Relaxed structures: WSi on amorphous ZrO2

The learned potential PET-MAD made the oxide and the electrode by melting and quenching. DFT then relaxed the atoms toward forces of 0.1 eV/Å.

A periodic stack of oxide and electrode (O84Si41W40Zr42), relaxed in r2SCAN:
207
Lattice="10.5 0 0 0 10.5 0 0 0 26.5161" pbc="T T T"
Zr 2.486 2.868 -0.003
Zr 2.609 8.462 0.035
Zr 10.288 0.69 0.224
O 1.122 9.715 0.152
Zr 0.055 6.334 0.381
O 3.836 4.443 0.531
Zr 8 3.451 0.583
O 4.209 7.022 0.861
O 3.814 1.653 1.037
O 1.272 4.498 1.033
O 6.465 10.189 0.965
O 6.853 7.5 1.221
O 1.235 1.883 1.403
O 9.252 4.928 1.481
O 1.619 7.187 1.47
O 3.658 9.557 1.518
O 6.522 2.177 1.597
O 6.548 4.806 1.558
O 9.226 10.158 1.821
Zr 2.912 5.665 1.929
O 9.571 7.386 1.958
O 9.031 2.33 2.154
Zr 5.219 8.409 2.233
Zr 7.579 0.615 2.601
Zr 2.784 0.848 2.617
Zr 0.241 3.49 2.634
Zr 7.933 6.283 2.619
Zr 5.872 3.497 3.167
O 4.37 4.912 3.211
O 1.337 9.886 3.213
Zr 10.04 8.814 3.301
O 6.425 9.593 3.419
O 4.185 2.24 3.544
O 1.78 4.762 3.47
O 3.746 7.443 3.491
O 6.19 7.093 3.719
O 1.512 2.146 3.931
O 7.316 4.712 4.076
O 3.895 10.305 4.117
O 6.761 1.807 4.245
O 9.898 4.66 4.204
O 8.632 7.472 4.244
O 0.85 7.576 4.44
Zr 2.548 8.734 4.514
O 8.747 10.072 4.49
Zr 3.064 3.624 4.811
Zr 4.878 6.001 5.016
Zr 7.099 8.508 5.063
Zr 4.953 1.069 5.282
O 5.104 3.954 5.301
Zr 0.85 5.688 5.318
O 9.557 2.28 5.398
O 2.996 5.683 5.528
Zr 8.48 4.04 5.624
O 6.452 10.291 5.939
O 3.245 1.935 5.996
O 1.354 3.76 6.017
O 1.705 10.214 6.03
Zr 1.057 1.702 6.09
Zr 8.284 0.797 6.163
O 5.819 7.414 6.312
O 3.371 8.489 6.293
O 7.425 2.54 6.897
O 10.085 0.574 7.152
Si 2.222 9.179 7.298
Si 9.652 5.864 7.383
Si 5.431 6.816 7.891
Si 7.354 5.307 8.073
Si 8.528 8.055 8.091
Si 5.199 0.68 8.41
W 0.581 7.617 8.411
Si 9.877 10.036 8.479
Si 7.123 2.173 8.553
Si 2.524 3.217 8.868
Si 3.296 7.304 8.924
Si 1.487 5.295 8.999
Si 3.045 0.025 9.213
Si 5.317 8.869 9.348
W 7.451 10.189 9.297
Si 4.87 3.029 9.647
W 1.122 1.449 9.866
Si 9.481 2.89 9.852
W 9.601 5.414 9.864
W 6.929 7.031 9.995
W 7.151 4.034 10.201
Si 0.827 9.409 10.169
W 9.274 7.976 10.704
W 1.632 7.136 10.818
Si 5.231 5.373 10.909
W 9.438 0.493 10.978
W 4.907 0.248 11.127
Si 7.198 1.503 11.24
W 0.97 3.887 11.179
W 3.095 2.186 11.289
W 4.407 7.777 11.357
W 7.093 9.389 11.924
W 2.516 9.953 11.864
Si 8.136 5.758 11.998
W 3.119 5.189 12.108
W 5.433 3.008 12.238
W 8.853 3.338 12.309
W 0.043 6.098 12.684
W 0.084 9.17 12.699
Si 6.328 7.231 12.751
W 0.743 1.49 12.979
W 2.378 7.542 13.28
Si 6.044 0.767 13.403
Si 2.638 3.281 13.545
W 8.509 0.566 13.565
W 8.632 7.77 13.739
Si 0.418 3.868 13.794
W 4.618 9.105 13.789
W 3.626 1.125 13.941
Si 7.193 3.755 14.148
Si 4.444 6.384 14.179
Si 1.877 9.773 14.461
W 4.713 3.854 14.863
W 2.211 5.354 14.931
W 6.818 6.227 15.016
W 0.429 7.605 15.007
W 7.002 9.323 14.989
W 9.311 5.269 15.111
W 9.425 2.472 15.169
Si 1.506 1.416 15.4
W 10.005 10.233 15.563
W 2.936 7.893 15.993
Si 7.49 1.058 16.099
Si 5.089 1.715 16.134
Si 3.985 10.145 16.053
Si 5.421 8.029 16.442
W 7.039 3.575 16.618
W 8.784 7.788 16.592
W 4.68 5.67 16.772
Si 2.372 4.263 17.193
Si 0.662 2.295 17.301
W 0.571 6.111 17.28
Si 1.008 8.694 17.308
Si 9.377 4.148 17.455
Si 7.114 6.067 17.536
Si 7.055 9.477 17.51
Si 4.605 3.348 17.722
W 8.905 1.692 18.015
Si 9.578 9.796 18.089
Si 2.873 6.715 18.225
Si 9.961 7.518 18.815
O 3.276 7.632 19.647
O 8.282 1.604 19.948
O 2.895 0.714 19.96
O 5.587 0.006 20.233
Zr 7.652 9.914 20.24
O 2.458 4.608 20.324
O 0.341 3.059 20.395
O 9.892 7.249 20.436
Zr 0.503 5.246 20.459
Zr 2.292 2.472 20.601
O 5.455 5.469 20.577
O 8.915 4.85 20.715
O 7.163 8.042 20.654
Zr 3.797 9.551 20.666
Zr 7.252 6.105 20.885
Zr 3.711 6.122 21.154
Zr 8.979 2.917 21.389
O 4.099 2.923 21.495
O 9.336 9.646 21.507
Zr 5.669 1.572 21.636
O 1.607 6.701 21.692
O 6.972 3.182 21.77
Zr 0.405 8.453 21.915
O 2.1 9.523 21.872
O 4.492 7.92 22.057
O 7.193 0.292 22.255
O 4.324 0.032 22.564
O 0.533 4.395 22.589
O 2.064 1.978 22.678
O 7.108 5.881 22.901
O 9.592 1.701 22.989
O 3.305 5.302 22.976
O 10.198 7.093 23.268
Zr 8.818 10.297 23.429
O 5.46 2.292 23.533
Zr 3.651 3.306 23.509
O 8.744 3.995 23.551
O 0.359 9.726 23.639
Zr 2.209 0.162 23.693
Zr 1.42 5.844 23.719
Zr 5.277 8.873 23.684
Zr 6.771 3.827 23.837
O 7.646 8.558 23.921
Zr 0.023 3.109 24.242
Zr 8.629 6.306 24.24
O 5.027 4.604 24.673
O 3.376 9.212 24.721
O 1.989 3.923 24.758
O 5.984 10.257 25.03
O 3.661 1.85 25.106
O 10.273 5.223 25.114
O 1.083 1.431 25.176
O 5.755 7.53 25.264
O 1.672 6.942 25.466
O 6.85 2.557 25.622
O 7.434 5.088 25.613
O 8.791 10.384 25.563
O 8.981 7.413 25.941
O 9.579 2.652 26.064
Zr 7.407 8.829 26.06
Zr 5.463 1.246 26.25
Zr 5.508 5.709 26.299

A periodic stack of oxide and electrode (O84Si41W40Zr42), relaxed in r2SCAN:
207
Lattice="10.5 0 0 0 10.5 0 0 0 27.4108" pbc="T T T"
Zr 4.135 10.463 0.149
Zr 7.879 1.85 0.349
Zr 3.616 3.349 0.698
O 6.933 0.026 0.783
O 7.481 3.857 0.954
O 10.172 4.964 1.077
O 6.029 6.646 1.122
O 4.879 8.863 1.141
Zr 9.661 6.894 1.244
O 2.322 10.261 1.157
O 9.727 2.462 1.289
O 1.801 2.582 1.324
O 2.567 7.3 1.535
O 8.135 8.369 1.497
O 4.573 1.556 1.596
O 10.455 10.489 1.937
O 3.978 4.792 2.063
Zr 4.347 7.067 2.261
Zr 8.401 10.091 2.414
O 7.729 1.648 2.544
Zr 1.714 8.873 2.524
Zr 8.777 3.924 2.596
Zr 0.946 1.735 2.903
O 0.053 7.786 2.895
O 8.722 5.998 2.987
Zr 5.666 1.209 3.31
O 10.444 3.323 3.628
O 3.496 8.544 3.564
O 6.675 9.896 3.585
O 5.688 3.152 3.812
O 2.517 2.677 4.001
O 1.509 10.345 4.02
Zr 3.828 4.343 4.068
O 5.053 6.167 4.207
O 2.381 5.63 4.446
O 9.144 9.563 4.387
Zr 9.368 7.201 4.54
O 8.171 3.805 4.588
O 4.218 0.73 4.746
O 7.559 7.578 5.44
Zr 3.564 9.422 5.374
O 6.8 1.209 5.485
Zr 7.334 9.762 5.545
O 0.419 1.684 5.557
O 10.157 5.687 5.576
O 0.687 8.073 5.609
Zr 6.584 3.18 5.702
Zr 10.014 3.606 5.71
Zr 0.335 10.133 5.83
O 4.256 3.371 5.898
Zr 2.674 2.103 5.984
Zr 5.58 6.905 6.007
O 5.487 9.014 5.998
Zr 1.706 6.289 6.157
O 3.509 7.379 6.222
O 2.283 0.015 6.485
O 1.513 4.062 6.47
O 6.406 5.084 6.59
O 8.976 9.936 6.903
O 8.407 3.131 7.008
Si 9.379 2.978 8.4
W 6.301 4.754 8.526
W 1.233 4.111 8.584
Si 9.181 9.574 8.552
Si 1.631 1.759 8.821
Si 3.749 4.809 8.852
Si 5.165 9.392 8.97
Si 5.153 2.44 9.105
Si 1.042 6.592 9.08
Si 2.824 8.423 9.312
W 5.202 6.916 9.509
Si 8.967 1.118 9.794
W 0.761 10.213 9.825
W 3.534 0.511 9.871
W 7.368 8.456 9.928
Si 10.033 7.961 10.188
W 9.186 4.335 10.429
Si 7.338 5.97 10.446
W 6.57 0.49 10.486
Si 7.108 3.02 10.508
W 2.887 3.134 10.712
W 2.967 6.337 10.854
W 5.209 4.434 11.028
W 0.416 2.247 11.146
Si 1.014 4.797 11.118
W 4.554 9.061 11.54
Si 4.777 1.792 11.648
W 1.942 8.788 11.693
Si 10.369 10.401 12.131
W 8.76 7.006 12.181
W 8.45 1.761 12.283
W 5.691 6.775 12.337
Si 7.133 9.13 12.252
W 2.477 0.73 12.58
W 7.494 4.673 12.758
Si 3.677 4.88 12.797
Si 0.913 6.645 12.763
W 10.059 4.401 13.131
Si 1.952 3.146 13.183
W 6.017 0.631 13.416
Si 5.579 3.152 13.565
W 3.312 7.147 13.715
W 8.719 9.93 14.006
W 0.009 1.683 14.06
Si 5.253 8.778 14.055
W 1.089 9.483 14.246
W 7.321 7.394 14.446
Si 9.781 7.569 14.454
Si 3.957 0.525 14.769
W 7.875 2.527 14.785
W 3.424 4.165 15.116
W 6.128 5.003 15.19
Si 0.774 3.995 15.262
W 1.204 6.412 15.33
W 8.774 5.143 15.491
Si 3.024 8.784 15.633
W 2.073 1.87 15.653
W 6.69 9.977 15.95
W 5.487 2.179 16.08
W 9.793 0.233 16.242
Si 3.667 6.455 16.203
Si 8.549 8.474 16.492
Si 0.556 8.533 16.68
W 9.86 2.873 16.945
W 6.614 6.932 17.076
W 3.764 0.12 17.239
Si 7.795 1.46 17.22
Si 7.328 3.813 17.16
Si 10.448 5.544 17.367
W 2.088 4.517 17.498
W 4.935 4.801 17.585
Si 3.575 2.616 17.664
Si 1.258 0.697 17.854
Si 5.394 8.902 17.88
Si 2.559 8.58 18.04
Si 8.662 6.597 18.267
Si 5.981 0.628 18.457
Si 0.928 2.805 18.894
Si 2.952 6.324 18.938
Si 6.912 5.194 19.288
Si 5.281 6.888 19.344
O 0.499 3.159 20.506
O 2.422 6.338 20.576
O 7.96 8.555 20.921
O 8.04 2.101 20.954
O 3.43 9.655 20.98
O 9.931 6.463 21.064
Zr 7.723 10.435 21.203
Zr 0.777 5.163 21.252
O 9.938 0.208 21.419
O 4.955 2.672 21.389
Zr 3.571 7.773 21.687
Zr 6.79 3.473 21.824
Zr 9.812 2.261 21.985
Zr 4.019 0.675 22.08
O 5.937 10.444 22.068
Zr 8.427 7.1 22.237
O 4.523 5.974 22.394
O 2.605 2.171 22.509
Zr 3.66 3.925 22.582
O 10.029 4.191 22.632
O 7.366 5.294 22.585
O 1.885 8.124 22.784
O 1.963 5.07 22.94
Zr 0.45 9.804 22.935
O 9.668 8.355 23.273
O 7.991 0.037 23.405
O 8.126 2.691 23.414
O 6.75 7.785 23.382
O 4.407 8.714 23.418
O 5.479 3.878 23.522
O 2.374 10.394 23.567
O 0.061 1.395 23.687
O 4.666 1.122 24.089
Zr 5.81 6.119 24.058
Zr 6.218 9.621 24.167
O 8.911 6.334 24.298
Zr 8.926 4.34 24.445
O 3.261 3.527 24.601
Zr 2.812 8.444 24.698
Zr 2.512 1.521 24.781
O 3.717 6.561 24.89
Zr 8.931 0.94 24.996
Zr 2.078 5.342 25.087
O 10.492 9.824 25.099
O 1.199 7.223 25.224
Zr 5.445 2.764 25.264
O 6.994 4.565 25.258
O 0.217 4.597 25.442
Zr 9.58 7.87 25.42
O 7.839 9.091 25.618
O 6.925 1.541 25.837
O 6.05 6.938 25.945
O 5.259 9.578 26.03
O 9.089 2.86 26.071
O 2.582 9.952 26.114
O 1.104 1.69 26.244
O 3.895 1.811 26.471
O 5.133 4.025 26.887
O 2.282 4.404 26.946
O 9.228 0.483 27.004
O 8.465 6.652 26.968
Zr 0.371 3.465 27.24
Zr 6.72 5.36 27.169
Zr 0.658 10.304 27.189
O 0.063 8.337 27.404
Zr 6.634 8.475 27.361

A periodic stack of oxide and electrode (O84Si41W40Zr42), relaxed in r2SCAN:
207
Lattice="10.5 0 0 0 10.5 0 0 0 26.7829" pbc="T T T"
O 8.943 4.335 0.016
Zr 1.734 5.506 0.082
Zr 3.834 8.354 0.096
Zr 7.895 2.472 0.227
O 0.611 0.832 0.388
Zr 2.102 2.255 0.61
O 6.043 1.611 0.73
O 4.947 6.673 0.737
O 8.51 0.611 0.873
O 6.629 4.227 1.038
O 2.532 7.069 1.332
O 6.779 8.961 1.31
O 8.111 6.611 1.385
O 0.217 6.066 1.457
O 2.036 4.084 1.565
Zr 4.979 3.367 1.734
O 3.645 1.249 1.768
O 9.517 8.969 1.778
Zr 5.58 0.036 2.085
Zr 9.117 4.92 2.075
Zr 10.06 0.558 2.2
O 8.885 2.76 2.201
O 4.138 8.983 2.263
Zr 0.813 7.722 2.542
O 1.238 1.876 2.712
O 1.205 9.745 2.805
O 4.048 4.796 2.93
Zr 4.153 6.87 2.918
Zr 7.806 8.077 2.908
O 5.788 2.176 3.122
O 6.213 6.789 3.175
Zr 2.712 0.498 3.447
O 7.102 10.023 3.475
O 10.435 4.243 3.61
Zr 1.951 3.869 3.664
O 9.73 7.242 3.787
O 7.879 4.758 3.926
O 2.221 7.121 3.917
O 9.453 0.876 4.125
O 3.251 2.434 4.257
O 4.552 0.135 4.37
Zr 8.897 2.918 4.395
Zr 5.221 2.548 5.032
O 4.561 6.779 5.026
O 7.537 7.962 5.024
Zr 6.542 5.966 5.062
O 7.237 1.852 5.31
O 2.086 0.192 5.441
O 2.272 4.725 5.42
Zr 7.552 10.301 5.419
O 5.629 4.319 5.651
O 10.258 2.593 5.833
O 9.482 9.535 5.794
Zr 2.722 6.513 5.943
Zr 9.438 7.505 5.851
Zr 0.231 0.695 5.96
Zr 4.141 10.181 6.335
O 0.849 7.251 6.388
O 8.196 5.971 6.629
O 6.038 9.809 6.567
O 4.529 1.691 6.812
O 3.387 8.389 6.966
Si 8.6 6.168 8.309
Si 8.373 0.788 8.395
Si 2.524 8.739 8.378
Si 0.872 0.177 8.549
Si 4.693 1.76 8.497
W 0.501 7.435 8.509
Si 8.78 8.772 8.71
Si 8.832 3.785 9.038
Si 2.652 5.62 8.96
Si 5.457 5.201 9.052
Si 1.818 2.286 9.412
W 6.775 7.464 9.536
W 6.878 2.466 9.561
W 3.266 0.085 9.777
W 0.17 5.378 10.007
Si 4.588 8.532 10.005
W 3.799 3.496 10.08
Si 5.694 0.257 10.22
W 9.975 1.708 10.27
W 0.192 9.487 10.672
W 7.46 5.355 10.787
W 9.266 7.326 10.84
W 2.176 7.692 10.787
W 8.08 10.159 10.82
W 4.501 6.308 11.123
Si 9.349 3.788 11.491
Si 2.241 5.299 11.541
Si 1.689 0.633 11.649
Si 5.882 3.373 11.619
W 1.258 3.109 11.805
Si 7.889 1.885 11.869
W 4.015 1.403 12.198
W 6.61 8.129 12.277
W 4.032 9.12 12.39
Si 6.183 0.056 12.681
W 0.523 6.946 12.943
Si 9.087 8.939 12.866
Si 5.993 5.757 12.977
Si 8.521 6.341 13.006
W 3.964 4.135 13.085
W 10.12 0.79 13.221
Si 3.179 6.849 13.349
W 7.679 3.958 13.404
W 1.661 9.21 13.486
Si 10.131 3.418 13.688
W 2.13 1.85 13.967
W 5.735 2.104 14.145
W 1.755 4.713 14.246
Si 8.202 1.741 14.479
Si 4.977 8.169 14.554
W 4.185 0.157 14.914
W 7.14 9.852 14.934
W 7.146 6.718 15.033
W 9.726 5.595 15.144
Si 5.683 4.51 15.165
W 9.987 8.565 15.2
Si 1.544 6.995 15.377
Si 0.893 0.216 15.491
W 0.414 2.667 15.905
W 3.633 3.051 15.859
W 3.943 6.149 15.878
W 7.836 3.614 16.157
W 9.014 0.544 16.382
W 2.553 9.068 16.353
W 6.196 1.492 16.791
Si 8.154 8.278 16.888
W 5.5 8.802 16.918
W 1.67 4.867 16.965
Si 3.789 0.774 17.363
Si 7.908 5.9 17.367
W 10.404 7.035 17.437
Si 5.491 3.883 17.589
Si 9.826 4.429 17.623
Si 0.304 9.512 17.638
Si 2.103 2.556 17.857
Si 2.495 7.044 17.865
Si 5.661 6.513 18.021
Si 7.356 10.131 18.034
Si 0.145 1.337 18.265
Si 8.588 2.415 18.256
Si 3.547 9.095 18.67
Zr 5.968 1.369 19.713
O 7.684 2.625 19.706
O 5.321 6.447 19.711
O 7.645 10.446 19.68
O 2.825 4.848 20.207
O 0.982 7.11 20.54
Zr 4.673 4.673 20.642
O 4.72 2.617 20.687
O 7.552 8.044 20.678
Zr 5.466 8.373 20.725
O 0.144 3.177 20.972
Zr 1.003 5.152 20.982
O 0.257 10.066 21.002
O 5.237 10.403 20.985
O 9.3 5.329 21.066
Zr 1.835 8.727 21.34
Zr 8.761 9.711 21.335
Zr 8.635 3.382 21.398
O 6.781 4.77 21.728
O 3.743 7.832 21.718
O 2.605 0.112 21.916
O 9.073 1.348 22.001
Zr 0.827 1.426 22.088
Zr 7.989 6.549 22.062
O 2.555 2.557 22.346
Zr 4.224 1.288 22.388
O 6.426 2.029 22.536
O 9.432 8.074 22.467
O 4.362 5.017 22.718
O 6.129 7.575 22.717
O 1.754 5.41 22.827
O 7.535 9.948 22.908
O 1.704 8.004 23.328
O 8.28 3.5 23.428
Zr 3.491 6.782 23.512
O 0.491 3.172 23.603
Zr 6.062 3.897 23.611
O 0.405 0.375 23.729
Zr 7.911 1.322 23.844
O 9.009 5.953 23.797
O 4.918 0.142 23.989
Zr 2.414 3.783 24.024
O 4.307 2.757 24.063
Zr 10.394 7.444 24.179
Zr 6.174 8.981 24.255
Zr 9.732 4.136 24.858
O 4.458 7.93 24.884
O 6.393 5.223 25.003
O 6.595 2.467 25.181
O 2.999 5.587 25.173
O 9.132 2.135 25.411
O 7.326 10.423 25.357
O 0.32 5.947 25.48
O 9.925 8.905 25.49
Zr 1.117 10.362 25.474
O 2.688 1.157 25.627
O 7.218 7.822 25.646
Zr 4.838 1.399 25.749
O 1.339 3.617 25.932
O 2.068 8.735 26.083
Zr 8.292 9.26 26.736
O 4.827 10.058 26.718
O 3.991 3.091 26.76
Zr 6.67 6.091 26.756

A periodic stack of oxide and electrode (O84Si41W40Zr42), relaxed in r2SCAN:
207
Lattice="10.5 0 0 0 10.5 0 0 0 27.0378" pbc="T T T"
O 4.519 2.407 0.033
O 2.56 0.267 0.407
Zr 7.11 5.631 0.359
O 5.033 8.905 0.387
Zr 3.651 7.298 0.475
Zr 9.128 8.867 0.469
O 8.593 2.224 0.624
Zr 9.938 3.965 0.551
O 1.149 2.602 0.762
Zr 6.518 2.226 0.978
O 7.507 7.689 1.141
O 1.899 8.118 1.072
O 0.075 10.379 1.138
O 0.844 5.167 1.162
O 5.257 6.258 1.222
O 5.425 0.677 1.66
O 6.401 4.148 1.697
O 8.027 10.09 1.825
O 3.279 3.854 1.89
O 8.599 5.279 1.88
O 9.986 7.788 1.922
Zr 6.157 9.321 2.196
Zr 1.904 9.803 2.222
Zr 9.434 1.131 2.481
Zr 1.103 6.555 2.525
O 3.253 6.746 2.614
O 9.915 3.16 2.691
Zr 4.631 5.055 2.743
O 7.505 1.952 2.995
Zr 1.703 3.027 3.13
O 3.781 9.627 3.079
Zr 8.398 7.115 3.163
O 1.058 0.943 3.254
Zr 7.886 3.959 3.395
O 6.417 7.852 3.587
O 1.436 8.45 3.835
O 5.781 3.793 3.933
O 1.751 4.89 3.866
O 10.245 6.365 4.045
O 3.404 2.274 4.137
O 6.282 10.363 4.171
O 9.332 0.804 4.472
O 7.771 5.655 4.454
Zr 3.416 7.525 4.637
Zr 4.162 0.43 4.725
O 4.336 5.74 4.69
O 8.708 8.389 4.706
O 0.816 2.892 5.148
Zr 7.412 1.317 5.158
O 8.077 3.248 5.376
Zr 0.099 7.92 5.488
O 2.416 0.106 5.616
Zr 0.62 0.911 5.62
Zr 4.697 3.624 5.581
Zr 6.773 8.709 5.618
O 4.653 8.808 5.553
O 5.414 1.704 5.825
O 1.934 6.865 5.84
Zr 1.026 4.863 5.887
O 2.878 4.109 6.408
O 10.303 9.671 6.435
O 7.746 10.37 6.533
Zr 7.988 5.116 6.572
O 9.939 6.22 6.58
O 6.029 4.601 6.674
O 7.207 7.081 6.712
Si 3.292 4.058 8.062
Si 9.934 3.707 8.248
W 8.987 9.669 8.211
Si 5.693 9.894 8.427
W 10.116 6.371 8.636
W 5.643 4.932 8.669
W 6.983 7.728 8.668
Si 3.363 9.495 8.717
Si 0.351 0.742 8.775
Si 4.533 7.285 8.874
Si 2.224 2.272 9.088
Si 6.723 2.568 9.271
W 1.421 4.722 9.446
Si 0.417 8.6 9.367
W 8.044 4.896 9.54
W 4.551 1.315 9.628
Si 8.595 1.136 9.824
Si 3.772 5.332 10.265
W 2.561 7.672 10.287
Si 7.402 9.667 10.39
W 2.18 0.163 10.524
W 0.083 2.541 10.581
W 8.768 7.575 10.689
Si 6.254 6.538 10.791
W 4.961 9.087 10.863
Si 10.039 5.263 11.078
W 5.596 3.879 11.233
W 10.247 10.013 11.265
W 2.838 3.072 11.444
Si 8.228 3.252 11.388
W 6.358 1.25 11.52
W 1.878 5.649 11.887
Si 3.936 0.612 12.239
W 7.951 5.64 12.475
W 4.357 6.589 12.529
W 8.987 1.229 12.715
W 2.425 8.914 12.752
W 7.589 9.35 12.897
W 1.562 1.342 13.157
W 10.32 3.749 13.167
Si 0.099 6.211 13.374
Si 5.202 8.773 13.358
Si 5.66 4.817 13.603
W 7.494 3.17 13.747
W 4.635 2.546 13.849
Si 2.402 3.796 13.785
Si 8.883 7.625 13.933
Si 6.426 0.821 13.975
W 10.373 9.683 13.991
Si 2.391 6.26 14.254
W 6.577 6.888 14.781
Si 2.213 10.092 14.991
W 9.862 2.199 15.219
W 9.018 5.361 15.164
W 3.776 8.021 15.185
Si 8.434 0.116 15.284
W 0.663 7.567 15.479
Si 4.494 0.74 15.616
W 4.034 4.939 15.557
W 2.36 2.067 15.676
W 6.173 9.474 15.691
W 1.006 4.426 15.839
Si 6.698 4.392 15.937
W 6.905 1.934 16.219
W 8.698 8.343 16.373
W 0.309 10.427 16.659
Si 4.599 2.822 16.816
Si 5.196 6.694 16.939
Si 2.324 8.882 17.095
Si 7.64 6.284 17.326
Si 10.377 5.973 17.386
W 8.962 3.935 17.487
Si 8.952 1.487 17.596
Si 0.645 2.512 17.558
Si 4.592 8.86 17.617
Si 2.842 4.257 17.697
Si 6.933 10.452 17.909
Si 0.324 8.147 18.053
Si 9.12 9.799 18.489
Si 5.795 1.81 18.828
Si 7.641 3.362 19.435
O 9.406 9.808 20.147
O 4.675 9.305 20.514
O 3.064 2.481 20.598
O 6.882 4.402 20.578
O 1.356 4.859 20.588
O 1.562 7.916 20.597
Zr 3.701 0.669 20.78
O 8.557 2.704 20.841
Zr 9.984 4.45 20.84
O 9.342 6.255 20.779
O 4.287 6.152 20.94
Zr 3.161 4.344 21.115
Zr 10.186 8.042 21.097
O 6.935 7.739 21.31
Zr 3.354 7.93 21.337
O 7.503 0.564 21.683
Zr 9.538 0.904 21.73
Zr 6.268 5.931 21.778
Zr 6.518 2.49 21.852
Zr 6.269 9.494 21.916
O 5.089 1.019 22.077
O 0.461 2.287 22.137
O 2.643 10.038 22.106
O 5.208 3.976 22.429
O 10.36 9.696 22.424
O 2.455 4.365 23.021
O 9.853 4.484 22.963
O 4.699 8.615 22.958
O 2.368 7.461 23.174
O 9.72 7.506 23.188
O 7.467 5.568 23.453
O 4.96 6.247 23.64
O 9.029 0.901 23.73
O 7.054 2.721 23.789
Zr 0.866 3.331 23.824
O 7.185 9.055 23.906
Zr 2.705 9.331 24.006
Zr 9.386 9.352 24.235
Zr 9.39 5.944 24.372
Zr 5.928 4.444 24.496
Zr 2.873 5.874 24.525
Zr 5.567 8.027 24.714
O 0.888 5.249 24.873
O 4.324 10.112 24.948
O 1.039 9.96 24.966
O 4.044 4.199 25.114
O 2.037 2.278 25.322
Zr 8.12 1.834 25.367
O 3.535 7.747 25.421
O 10.041 2.728 25.585
O 6.265 6.413 25.741
O 9.285 7.887 25.723
O 9.228 0.04 26.063
O 6.842 3.691 26.227
O 6.562 0.944 26.308
O 8.918 5.256 26.311
Zr 0.75 0.971 26.395
O 2.913 5.633 26.671
Zr 4.501 0.368 26.782
Zr 2.933 3.547 26.849
